Relaxed structures: P-4m2 Si3Ge(110) [diamond structure (100)] on Cm InGa3N4(010) [wurtzite (11-20)]

2 cells of Si3Ge(110) on 1 of InGa3N4(010), with [001] along [001]; the film is strained by +3.3% and −2.5% in the plane and −0.1% along its normal. The learned potential PET-MAD placed the film on the substrate, for up to three pairs of terminations. DFT then relaxed up to 6 Å on each side of the interface, with the rest of the substrate held and the rest of the film rigid, and the same atoms of each slab alone.

The interface (Ga42Ge18H8In14N56Si54), relaxed in r2SCAN+rVV10:
192
Lattice="5.6767 0 0 0.0513 10.6655 0 0 0 61.44" pbc="T T F"
N 0.993 0.773 6.96
In 2.765 5.261 7.112
N 0.87 6.091 7.117
N 2.895 3.227 7.172
N 2.797 8.745 7.301
Ga 1.182 2.551 7.414
Ga 2.637 10.587 7.383
Ga 1.158 7.874 7.464
In 5.63 0.019 8.634
Ga 5.699 5.362 8.701
N 3.924 6.105 8.662
N 3.65 0.702 8.776
Ga 3.817 2.658 8.751
N 0.016 3.348 8.763
Ga 3.828 8.039 8.771
N 5.69 8.57 8.829
N 1.018 0.766 10.344
Ga 2.792 0.013 10.417
Ga 0.97 2.702 10.43
N 2.871 3.216 10.407
In 2.882 5.346 10.361
N 0.857 5.998 10.384
Ga 0.977 7.957 10.44
N 2.851 8.668 10.424
In 0.002 0 12.023
N 3.672 0.67 12.023
Ga 3.78 2.625 12.023
N 5.662 3.346 12.023
Ga 5.674 5.354 12.023
N 3.914 6.117 12.023
Ga 3.816 8.043 12.023
N 0.043 8.541 12.023
Ga 2.81 0.021 13.654
N 1.05 0.784 13.654
Ga 0.952 2.711 13.654
N 2.856 3.208 13.654
In 2.866 5.333 13.654
N 0.859 6.002 13.654
Ga 0.968 7.957 13.654
N 2.85 8.679 13.654
In 0.002 0 15.286
N 3.672 0.67 15.286
Ga 3.78 2.625 15.286
N 5.662 3.346 15.286
Ga 5.674 5.354 15.286
N 3.914 6.117 15.286
Ga 3.816 8.043 15.286
N 0.043 8.541 15.286
Ga 2.81 0.021 16.918
N 1.05 0.784 16.918
Ga 0.952 2.711 16.918
N 2.856 3.208 16.918
In 2.866 5.333 16.918
N 0.859 6.002 16.918
Ga 0.968 7.957 16.918
N 2.85 8.679 16.918
In 0.002 0 18.549
N 3.672 0.67 18.549
Ga 3.78 2.625 18.549
N 5.662 3.346 18.549
Ga 5.674 5.354 18.549
N 3.914 6.117 18.549
Ga 3.816 8.043 18.549
N 0.043 8.541 18.549
Ga 2.81 0.021 20.181
N 1.05 0.784 20.181
Ga 0.952 2.711 20.181
N 2.856 3.208 20.181
In 2.866 5.333 20.181
N 0.859 6.002 20.181
Ga 0.968 7.957 20.181
N 2.85 8.679 20.181
In 0.002 0 21.813
N 3.672 0.67 21.813
Ga 3.78 2.625 21.813
N 5.662 3.346 21.813
Ga 5.674 5.354 21.813
N 3.914 6.117 21.813
Ga 3.816 8.043 21.813
N 0.043 8.541 21.813
Ga 2.81 0.021 23.445
N 1.05 0.784 23.445
Ga 0.952 2.711 23.445
N 2.856 3.208 23.445
In 2.866 5.333 23.445
N 0.859 6.002 23.445
Ga 0.968 7.957 23.445
N 2.85 8.679 23.445
Ga 3.807 2.619 25.036
N 5.671 3.369 25.031
Ga 3.826 8.027 25.026
N 5.696 8.588 24.99
In 0.002 0.041 25.143
N 3.652 0.665 25.111
Ga 5.657 5.378 25.094
N 3.873 6.089 25.161
Ga 0.974 2.78 26.62
N 2.915 3.177 26.614
Ga 0.971 8.043 26.572
N 2.869 8.662 26.584
N 0.828 6.127 26.71
Ga 2.811 10.626 26.717
N 1.009 0.844 26.827
In 2.818 5.305 26.84
N 0.088 8.794 28.148
N 0.341 3.698 28.213
Ga 3.703 8.02 28.349
Ga 3.324 2.397 28.375
Ga 5.667 5.583 28.409
N 3.498 0.443 28.524
In 0.027 0.31 28.663
N 3.749 5.946 28.674
Si 1.469 8.593 29.337
Si 1.549 3.473 29.474
Si 2.963 10.289 30.052
Si 3.138 5.08 30.161
Ge 0.365 7.028 30.585
Ge 0.358 1.967 30.736
Si 4.59 8.812 31.52
Si 4.548 3.608 31.642
Si 1.993 0.805 31.898
Si 2.031 6.149 31.936
Ge 0.472 10.046 33.037
Ge 0.473 4.749 33.113
Si 3.32 2.23 33.164
Si 3.35 7.587 33.161
Si 4.718 0.811 34.452
Si 1.885 3.462 34.534
Si 4.733 6.167 34.472
Si 1.901 8.814 34.517
Si 3.308 4.812 35.847
Si 3.333 10.145 35.847
Ge 0.457 2.147 35.875
Ge 0.482 7.48 35.875
Si 1.902 0.795 37.23
Si 4.688 3.498 37.231
Si 1.927 6.128 37.23
Si 4.714 8.831 37.231
Si 3.295 2.146 38.579
Ge 0.469 4.814 38.607
Si 3.32 7.479 38.579
Ge 0.495 10.146 38.607
Si 4.675 0.832 39.963
Si 1.915 3.461 39.962
Si 4.701 6.165 39.963
Si 1.94 8.794 39.962
Ge 0.457 2.147 41.339
Si 3.308 4.812 41.311
Ge 0.482 7.48 41.339
Si 3.333 10.145 41.311
Si 1.902 0.795 42.694
Si 4.688 3.498 42.695
Si 1.927 6.128 42.694
Si 4.714 8.831 42.695
Si 3.295 2.146 44.043
Si 3.32 7.479 44.043
Ge 0.469 4.814 44.071
Ge 0.495 10.146 44.071
Si 4.675 0.832 45.427
Si 1.915 3.461 45.426
Si 4.701 6.165 45.427
Si 1.94 8.794 45.426
Ge 0.457 2.147 46.803
Si 3.308 4.812 46.775
Ge 0.482 7.48 46.803
Si 3.333 10.145 46.775
Si 1.902 0.799 48.154
Si 4.684 3.491 48.164
Si 1.928 6.132 48.154
Si 4.71 8.824 48.164
Si 3.283 2.143 49.511
Ge 0.48 4.81 49.529
Si 3.308 7.476 49.511
Ge 0.506 10.143 49.529
Si 4.684 0.83 50.87
Si 1.902 3.454 50.912
Si 4.709 6.162 50.87
Si 1.928 8.786 50.912
Si 3.359 4.78 52.198
Si 3.385 10.113 52.198
Ge 0.376 2.197 52.257
Ge 0.402 7.53 52.257
H 2.554 0.324 53.108
H 2.58 5.656 53.108
H 1.118 1.292 53.233
H 1.143 6.624 53.233
Si 4.683 3.525 53.617
Si 4.709 8.858 53.617
H 3.862 2.63 54.477
H 5.495 4.411 54.497
H 3.887 7.962 54.477
H 5.52 9.743 54.497

The strained slab of P-4m2 Si3Ge(110) [diamond structure (100)] alone (Ge18H8Si54), relaxed in r2SCAN+rVV10:
80
Lattice="5.6767 0 0 0.0513 10.6655 0 0 0 38.4" pbc="T T F"
Ge 0.506 2.181 7.036
Ge 0.53 7.515 7.037
Si 3.904 5.312 7.176
Si 3.93 10.645 7.175
Si 2.254 3.858 7.348
Si 2.279 9.192 7.347
Si 1.858 0.778 8.595
Si 4.698 3.421 8.607
Si 1.883 6.112 8.594
Si 4.722 8.755 8.608
Si 3.284 2.084 9.992
Ge 0.434 4.771 10.03
Si 3.31 7.417 9.992
Ge 0.46 10.104 10.03
Si 4.678 0.799 11.393
Si 1.905 3.433 11.369
Si 4.704 6.132 11.393
Si 1.931 8.766 11.37
Si 3.307 4.782 12.738
Si 3.332 10.115 12.738
Ge 0.456 2.117 12.766
Ge 0.481 7.45 12.766
Si 1.901 0.764 14.121
Si 4.687 3.468 14.121
Si 1.926 6.097 14.121
Si 4.713 8.801 14.121
Si 3.294 2.116 15.47
Ge 0.469 4.783 15.498
Si 3.32 7.449 15.47
Ge 0.494 10.116 15.498
Si 4.674 0.802 16.854
Si 1.914 3.431 16.853
Si 4.7 6.134 16.854
Si 1.939 8.764 16.853
Ge 0.456 2.117 18.23
Si 3.307 4.782 18.202
Ge 0.481 7.45 18.23
Si 3.332 10.115 18.202
Si 1.901 0.764 19.585
Si 4.687 3.468 19.585
Si 1.926 6.097 19.585
Si 4.713 8.801 19.585
Si 3.294 2.116 20.934
Si 3.32 7.449 20.934
Ge 0.469 4.783 20.962
Ge 0.494 10.116 20.962
Si 4.674 0.802 22.317
Si 1.914 3.431 22.317
Si 4.7 6.134 22.317
Si 1.939 8.764 22.317
Ge 0.456 2.117 23.694
Si 3.307 4.782 23.666
Ge 0.481 7.45 23.694
Si 3.332 10.115 23.666
Si 1.901 0.769 25.045
Si 1.927 6.102 25.045
Si 4.683 3.461 25.055
Si 4.709 8.793 25.055
Si 3.282 2.113 26.402
Ge 0.479 4.78 26.42
Si 3.307 7.445 26.402
Ge 0.505 10.113 26.42
Si 4.683 0.799 27.761
Si 1.901 3.423 27.803
Si 4.708 6.132 27.761
Si 1.927 8.756 27.803
Ge 0.375 2.167 29.148
Si 3.358 4.75 29.089
Ge 0.401 7.5 29.148
Si 3.384 10.082 29.089
H 2.554 0.293 29.998
H 2.579 5.626 29.998
H 1.117 1.261 30.124
H 1.143 6.594 30.124
Si 4.682 3.495 30.508
Si 4.708 8.828 30.508
H 3.861 2.599 31.368
H 5.494 4.38 31.388
H 3.886 7.932 31.368
H 5.519 9.713 31.388
